Relaxed structures: P42/mnm TiO2(100) on F-43m AlAs(100)

7 cells of TiO2(100) on 6 of AlAs(100), with [01-1] along [001]; the film is strained by +4.0% and −2.4% in the plane and −1.0% along its normal. The learned potential PET-MAD placed the film on the substrate, for up to three pairs of terminations. DFT then relaxed up to 6 Å on each side of the interface, with the rest of the substrate held and the rest of the film rigid, and the same atoms of each slab alone.

The strained slab of P42/mnm TiO2(100) alone (112 O and 56 Ti atoms), relaxed in r2SCAN+rVV10:
168
Lattice="4.0073 4.0073 0 -12.0219 12.0219 0 0 0 32" pbc="T T F"
O -0.898 1.712 7.086
O -1.471 4.574 7.086
O -2.043 7.436 7.086
O -7.196 9.153 7.086
O -2.615 10.299 7.085
O -7.768 12.016 7.086
O -8.34 14.878 7.086
Ti -0.156 0.352 8.091
Ti -0.728 3.214 8.09
Ti -1.301 6.076 8.091
Ti -6.453 7.794 8.091
Ti -1.873 8.939 8.09
Ti -7.026 10.656 8.09
Ti -7.598 13.518 8.09
O 0.708 2.088 8.903
O 0.135 4.951 8.903
O -5.017 6.668 8.903
O -0.437 7.813 8.903
O -5.589 9.531 8.903
O -10.741 11.248 8.903
O -6.162 12.393 8.903
O -1.97 2.896 9.41
O 2.61 4.041 9.41
O -2.543 5.759 9.41
O -3.115 8.621 9.41
O -8.267 10.338 9.41
O -3.688 11.483 9.41
O -8.84 13.201 9.41
Ti 1.901 2.367 10.305
Ti -3.251 4.085 10.304
Ti 1.328 5.23 10.305
Ti -3.824 6.947 10.305
Ti -4.396 9.81 10.304
Ti -9.548 11.527 10.304
Ti -4.969 12.672 10.305
O 0.818 3.64 11.229
O -4.334 5.357 11.229
O 0.246 6.503 11.229
O -4.907 8.22 11.229
O -5.479 11.082 11.229
O -10.631 12.8 11.229
O -6.052 13.945 11.229
O -1.185 1.643 11.669
O -1.757 4.506 11.669
O -2.33 7.368 11.669
O -7.482 9.085 11.669
O -2.902 10.23 11.669
O -8.054 11.948 11.669
O -8.627 14.81 11.669
Ti -0.075 0.388 12.595
Ti -0.647 3.25 12.595
Ti -1.22 6.113 12.595
Ti -6.372 7.83 12.595
Ti -1.792 8.975 12.595
Ti -6.945 10.692 12.595
Ti -7.517 13.555 12.595
O 0.507 2.021 13.515
O -0.066 4.883 13.515
O -5.218 6.601 13.515
O -0.638 7.746 13.515
O -5.79 9.463 13.515
O -10.943 11.181 13.515
O -6.363 12.326 13.515
O -2.071 2.882 13.944
O 2.509 4.027 13.944
O -2.643 5.745 13.944
O -3.216 8.607 13.944
O -8.368 10.324 13.944
O -3.788 11.469 13.944
O -8.941 13.187 13.944
Ti 1.928 2.392 14.865
Ti -3.224 4.11 14.865
Ti 1.356 5.255 14.865
Ti -3.796 6.972 14.865
Ti -4.369 9.834 14.865
Ti -9.521 11.552 14.865
Ti -4.941 12.697 14.865
O 0.774 3.624 15.785
O -4.378 5.342 15.785
O 0.202 6.487 15.785
O -4.95 8.204 15.785
O -5.523 11.066 15.785
O -10.675 12.784 15.785
O -6.095 13.929 15.785
O -1.226 1.618 16.212
O -1.798 4.481 16.212
O -2.37 7.343 16.212
O -7.523 9.06 16.212
O -2.943 10.205 16.212
O -8.095 11.923 16.212
O -8.668 14.785 16.212
Ti -0.075 0.388 17.135
Ti -0.647 3.25 17.135
Ti -1.22 6.113 17.135
Ti -6.372 7.83 17.135
Ti -1.792 8.975 17.135
Ti -6.945 10.692 17.135
Ti -7.517 13.555 17.135
O 0.507 2.021 18.055
O -0.066 4.883 18.055
O -5.218 6.601 18.055
O -0.638 7.746 18.055
O -5.79 9.463 18.055
O -10.943 11.181 18.055
O -6.363 12.326 18.055
O -2.071 2.882 18.484
O 2.509 4.027 18.484
O -2.643 5.745 18.484
O -3.216 8.607 18.484
O -8.368 10.324 18.484
O -3.788 11.469 18.484
O -8.941 13.187 18.484
Ti 1.928 2.392 19.404
Ti -3.224 4.11 19.404
Ti 1.356 5.255 19.404
Ti -3.796 6.972 19.404
Ti -4.369 9.834 19.404
Ti -9.521 11.552 19.404
Ti -4.941 12.697 19.404
O 0.827 3.652 20.334
O -4.325 5.37 20.334
O 0.254 6.515 20.334
O -4.898 8.232 20.334
O -5.47 11.094 20.334
O -10.623 12.812 20.334
O -6.043 13.957 20.334
O -1.181 1.641 20.773
O -1.754 4.503 20.773
O -2.326 7.365 20.773
O -7.478 9.083 20.773
O -2.899 10.228 20.773
O -8.051 11.945 20.773
O -8.623 14.807 20.773
Ti -0.106 0.367 21.696
Ti -0.679 3.229 21.696
Ti -1.251 6.092 21.696
Ti -6.404 7.809 21.696
Ti -1.824 8.954 21.696
Ti -6.976 10.672 21.696
Ti -7.549 13.534 21.696
O 0.608 2.042 22.593
O 0.035 4.904 22.593
O -5.117 6.621 22.593
O -0.537 7.766 22.593
O -5.69 9.484 22.593
O -10.842 11.201 22.593
O -6.262 12.346 22.593
O -1.857 2.957 23.106
O 2.723 4.102 23.106
O -2.429 5.819 23.106
O -3.002 8.681 23.106
O -8.154 10.399 23.106
O -3.574 11.544 23.106
O -8.727 13.261 23.106
Ti 1.846 2.354 23.908
Ti -3.307 4.071 23.908
Ti 1.273 5.216 23.908
Ti -3.879 6.934 23.908
Ti -4.452 9.796 23.908
Ti -9.604 11.513 23.908
Ti -5.024 12.658 23.908
O 1.101 3.717 24.914
O -4.051 5.435 24.914
O 0.528 6.58 24.914
O -4.624 8.297 24.914
O -9.776 10.014 24.914
O -5.196 11.159 24.914
O -10.348 12.877 24.914

The interface (42 Al, 42 As, 112 O and 56 Ti atoms), relaxed in r2SCAN+rVV10:
252
Lattice="4.0073 4.0073 0 -12.0219 12.0219 0 0 0 51.84" pbc="T T F"
As -2.001 3.984 6.744
As -6.008 7.992 6.744
As -10.015 11.999 6.744
Al -3.483 4.006 8.537
Al -0.526 4.009 8.541
Al -7.49 8.014 8.537
Al -4.533 8.017 8.541
Al -11.498 12.021 8.537
Al -8.54 12.024 8.541
As 0.004 2.005 9.853
As -4.003 6.012 9.853
As 0 6.012 9.855
As -8.011 10.02 9.853
As -4.007 10.019 9.855
As -8.015 14.026 9.855
Al 2.004 2.027 11.284
Al -2.004 6.035 11.284
Al 2.005 5.987 11.281
Al -6.011 10.042 11.284
Al -2.003 9.994 11.281
Al -6.01 14.001 11.281
As -2.004 4.007 12.693
As 2.004 4.007 12.693
As -6.011 8.015 12.693
As -2.004 8.015 12.693
As -10.018 12.022 12.693
As -6.011 12.022 12.693
Al 0 0 14.11
Al -4.007 4.007 14.11
Al 0 4.007 14.11
Al -8.015 8.015 14.11
Al -4.007 8.015 14.11
Al -8.015 12.022 14.11
As 0 2.004 15.527
As -4.007 6.011 15.527
As 0 6.011 15.527
As -8.015 10.018 15.527
As -4.007 10.018 15.527
As -8.015 14.026 15.527
Al -2.004 2.004 16.944
Al 2.004 2.004 16.944
Al -6.011 6.011 16.944
Al -2.004 6.011 16.944
Al -10.018 10.018 16.944
Al -6.011 10.018 16.944
As -2.004 4.007 18.36
As 2.004 4.007 18.36
As -6.011 8.015 18.36
As -2.004 8.015 18.36
As -10.018 12.022 18.36
As -6.011 12.022 18.36
Al 0 0 19.777
Al -4.007 4.007 19.777
Al 0 4.007 19.777
Al -8.015 8.015 19.777
Al -4.007 8.015 19.777
Al -8.015 12.022 19.777
As -8.151 14.019 21.142
As -0.03 2.02 21.201
As -3.891 5.996 21.23
As 0.108 6.01 21.205
As -8.098 10.021 21.188
As -4.028 10.017 21.172
Al -5.984 5.993 22.506
Al -6.187 13.996 22.524
Al -6.066 10.116 22.554
Al 1.924 2.075 22.666
Al -1.818 5.904 22.671
Al -1.939 2.018 22.756
As -6.038 8.031 23.738
As -10.192 11.959 23.879
As -1.564 8.033 24.02
As -6.405 12.06 24.062
As 1.95 4.017 24.159
As -1.829 4.026 24.264
Al -4.126 8.917 24.782
Al -8.414 11.22 25.286
Al -3.752 5.044 25.422
Al -3.5 11.236 25.463
Al -7.995 15.998 25.486
As -2.896 7.273 25.924
As -5.12 12.971 25.919
Al 0.102 4.212 25.962
As 0.631 1.985 26.552
O -2.873 10.581 27.026
O -8.536 11.693 26.993
O 1.425 4.858 27.11
O -1.074 4.942 27.215
O -4.185 5.209 27.172
O -7.811 15.395 27.202
O -5.897 10.491 27.376
Ti 3.083 4.734 28.096
Ti -2.533 5.727 28.225
Ti -5.442 6.362 28.33
Ti -4.387 10.95 28.334
Ti -7.134 11.527 28.319
Ti -10.075 12.229 28.258
Ti 0.308 5.366 28.615
O -3.816 7.056 28.98
O -1.007 6.599 29.073
O -5.507 12.242 29.103
O -8.46 12.792 29.147
O 2.011 5.972 29.183
O -6.62 7.636 29.178
O 0.757 1.221 29.287
O -10.397 10.734 29.444
O 2.695 3.302 29.53
O -2.948 4.471 29.515
O -1.861 9.053 29.496
O -4.641 9.609 29.543
O -7.569 10.199 29.508
O -0.08 3.905 29.602
Ti -8.05 14.226 30.437
Ti 1.176 2.644 30.54
Ti -0.591 7.923 30.547
Ti -6.371 8.979 30.527
Ti -1.716 3.276 30.604
Ti -3.476 8.42 30.553
Ti -9.242 9.635 30.553
O 0.609 6.698 31.368
O -2.212 7.282 31.389
O -5.071 7.851 31.406
O -7.953 8.445 31.407
O -6.801 13.025 31.387
O -0.507 2.168 31.47
O -9.607 13.614 31.46
O -1.375 4.725 31.834
O -4.218 5.293 31.808
O -3.075 9.849 31.819
O -5.938 10.439 31.823
O -8.801 11.017 31.818
O -7.636 15.619 31.804
O 1.502 4.152 31.851
Ti 3.119 4.716 32.782
Ti 0.257 5.289 32.782
Ti -2.605 5.861 32.782
Ti -5.468 6.434 32.782
Ti -4.323 11.014 32.782
Ti -7.185 11.586 32.782
Ti -10.047 12.159 32.782
O 0.745 1.291 33.702
O 1.89 5.871 33.702
O -0.972 6.443 33.702
O -3.834 7.016 33.702
O -6.697 7.588 33.702
O -5.552 12.168 33.702
O -8.414 12.74 33.702
O 2.752 3.293 34.132
O -0.111 3.865 34.132
O -2.973 4.438 34.132
O -1.828 9.018 34.132
O -4.691 9.59 34.132
O -7.553 10.162 34.132
O -10.415 10.735 34.132
Ti 1.117 2.712 35.052
Ti -1.746 3.285 35.052
Ti -0.601 7.865 35.052
Ti -3.463 8.437 35.052
Ti -6.326 9.009 35.052
Ti -9.188 9.582 35.052
Ti -8.043 14.162 35.052
O -0.514 2.131 35.972
O 0.631 6.711 35.972
O -2.231 7.283 35.972
O -5.094 7.856 35.972
O -7.956 8.428 35.972
O -6.811 13.008 35.972
O -9.673 13.58 35.972
O 1.488 4.138 36.4
O -1.375 4.711 36.4
O -4.237 5.283 36.4
O -3.092 9.863 36.4
O -5.955 10.435 36.4
O -8.817 11.008 36.4
O -7.672 15.588 36.4
Ti 3.119 4.716 37.322
Ti 0.257 5.289 37.322
Ti -2.605 5.861 37.322
Ti -5.468 6.434 37.322
Ti -4.323 11.014 37.322
Ti -7.185 11.586 37.322
Ti -10.047 12.159 37.322
O 0.745 1.291 38.242
O 1.89 5.871 38.242
O -0.972 6.443 38.242
O -3.834 7.016 38.242
O -6.697 7.588 38.242
O -5.552 12.168 38.242
O -8.414 12.74 38.242
O 2.752 3.293 38.671
O -0.111 3.865 38.671
O -2.973 4.438 38.671
O -1.828 9.018 38.671
O -4.691 9.59 38.671
O -7.553 10.162 38.671
O -10.415 10.735 38.671
Ti 1.117 2.712 39.592
Ti -1.746 3.285 39.592
Ti -0.601 7.865 39.592
Ti -3.463 8.437 39.592
Ti -6.326 9.009 39.592
Ti -9.188 9.582 39.592
Ti -8.043 14.162 39.592
O -0.486 2.183 40.521
O 0.659 6.763 40.521
O -2.203 7.336 40.521
O -5.065 7.908 40.521
O -7.928 8.481 40.521
O -6.783 13.06 40.521
O -9.645 13.633 40.521
O 1.51 4.183 40.961
O -1.352 4.755 40.961
O -4.215 5.328 40.961
O -3.07 9.907 40.961
O -5.932 10.48 40.961
O -8.795 11.052 40.961
O -7.65 15.632 40.961
Ti 3.099 4.685 41.883
Ti 0.236 5.257 41.883
Ti -2.626 5.83 41.883
Ti -5.488 6.402 41.883
Ti -4.343 10.982 41.883
Ti -7.206 11.555 41.883
Ti -10.068 12.127 41.883
O 0.766 1.392 42.78
O 1.911 5.971 42.78
O -0.952 6.544 42.78
O -3.814 7.116 42.78
O -6.676 7.689 42.78
O -5.531 12.269 42.78
O -8.394 12.841 42.78
O 2.826 3.507 43.293
O -0.036 4.079 43.293
O -2.899 4.652 43.293
O -1.754 9.232 43.293
O -4.616 9.804 43.293
O -7.479 10.377 43.293
O -10.341 10.949 43.293
Ti 1.078 2.63 44.095
Ti -1.784 3.202 44.095
Ti -0.639 7.782 44.095
Ti -3.502 8.354 44.095
Ti -6.364 8.927 44.095
Ti -9.226 9.499 44.095
Ti -8.082 14.079 44.095
O -0.421 2.458 45.101
O 0.724 7.037 45.101
O -2.138 7.61 45.101
O -5.001 8.182 45.101
O -7.863 8.755 45.101
O -6.718 13.335 45.101
O -9.58 13.907 45.101
